Relaxed point defects in CaCuAs (P63/mmc)

Each is one defect in a periodic cell, named by the atoms that it adds and removes. Nearby atoms may have rearranged, and its site needn't be the most stable one. Unless it was free, the lattice is the bulk crystal's, which may come from another functional.

One Ca vacancy (As32Ca31Cu32, charge -2), relaxed in r2SCAN:
95
Lattice="10.3948 3.6009 -7.9436 -2.079 10.8026 -7.9436 10.3948 3.6009 7.9436" pbc="T T T"
Cu 6.272 13.222 -13.934
As 8.312 11.983 -13.827
Ca 6.247 10.815 -11.922
Ca 10.382 10.817 -11.925
Ca 12.455 14.407 -11.925
Cu 6.242 8.396 -9.921
Cu 10.39 8.406 -9.943
As 4.167 9.599 -9.93
As 8.316 9.601 -9.909
Cu 4.146 12.004 -9.92
Cu 8.306 12.01 -9.932
Cu 12.466 12.007 -9.925
As 6.232 13.206 -9.915
As 10.393 13.204 -9.909
Cu 14.547 15.605 -9.943
Ca 4.159 7.201 -7.943
Ca 8.344 7.15 -7.942
Ca 2.021 10.801 -7.943
Ca 6.236 10.8 -7.942
Ca 10.395 10.795 -7.946
Ca 12.479 14.406 -7.946
As 4.15 4.803 -5.955
Cu 10.39 5.955 -6
As 2.064 8.41 -5.976
As 6.231 8.407 -5.953
As 10.396 8.391 -5.981
As 14.556 8.402 -5.955
Cu -0.041 9.626 -5.986
Cu 4.153 9.602 -5.964
Cu 8.324 9.592 -5.967
Cu 12.478 9.592 -5.962
As 4.159 12.002 -5.973
As 8.321 12 -5.971
As 12.483 11.997 -5.962
As 16.633 11.999 -5.959
Cu 6.25 13.197 -5.955
Cu 10.405 13.196 -5.951
Cu 14.563 13.203 -5.961
As 14.561 15.606 -5.979
As 8.292 4.812 -5.88
As 12.487 4.813 -5.891
Cu 6.234 6.002 -5.941
Ca 6.247 3.598 -3.979
Ca 10.393 3.602 -4.033
Ca 4.151 7.206 -3.974
Ca 8.324 7.193 -3.98
Ca 12.466 7.185 -3.98
Ca 6.246 10.818 -3.962
Ca 10.387 10.81 -3.962
Ca 14.561 10.797 -3.968
Ca 12.464 14.405 -3.962
Ca 8.318 14.401 -3.909
As 6.225 13.189 -2.05
As 10.42 13.19 -2.061
As 4.15 2.397 -1.962
Cu 4.149 4.8 -1.981
Cu 8.307 4.807 -1.991
Cu 12.462 4.806 -1.988
As 2.079 6.004 -1.982
As 6.229 6.006 -1.98
As 10.39 6.004 -1.971
As 14.553 6.001 -1.968
Cu 6.234 8.411 -1.981
Cu 10.387 8.412 -1.976
Cu 14.56 8.4 -1.978
Cu 18.752 8.377 -1.955
As 4.155 9.601 -1.986
As 8.316 9.612 -1.961
As 12.481 9.596 -1.988
As 16.647 9.593 -1.965
Cu 12.478 12 -2.002
Cu 2.044 1.178 -1.949
Cu 8.321 12.049 -1.941
Ca 2.05 3.549 0.001
Ca 6.232 3.596 0.004
Ca 10.395 3.6 0.001
Ca 4.158 7.201 0.001
Ca 8.317 7.208 0.004
Ca 12.476 7.203 0.001
Ca 16.691 7.201 0.002
Ca 6.267 10.853 0.002
Ca 10.368 10.852 0.001
Cu 4.165 2.397 2.001
As 8.319 4.799 1.967
As 12.479 4.797 1.973
Cu 6.245 5.996 1.982
Cu 10.406 5.993 1.989
Cu 14.565 5.998 1.978
As 10.396 8.401 1.967
Cu 8.321 9.596 2.001
Cu 12.471 9.606 1.979
Ca 6.257 3.596 3.984
Ca 8.33 7.185 3.984
Ca 12.465 7.187 3.981
As 10.399 6.019 5.887
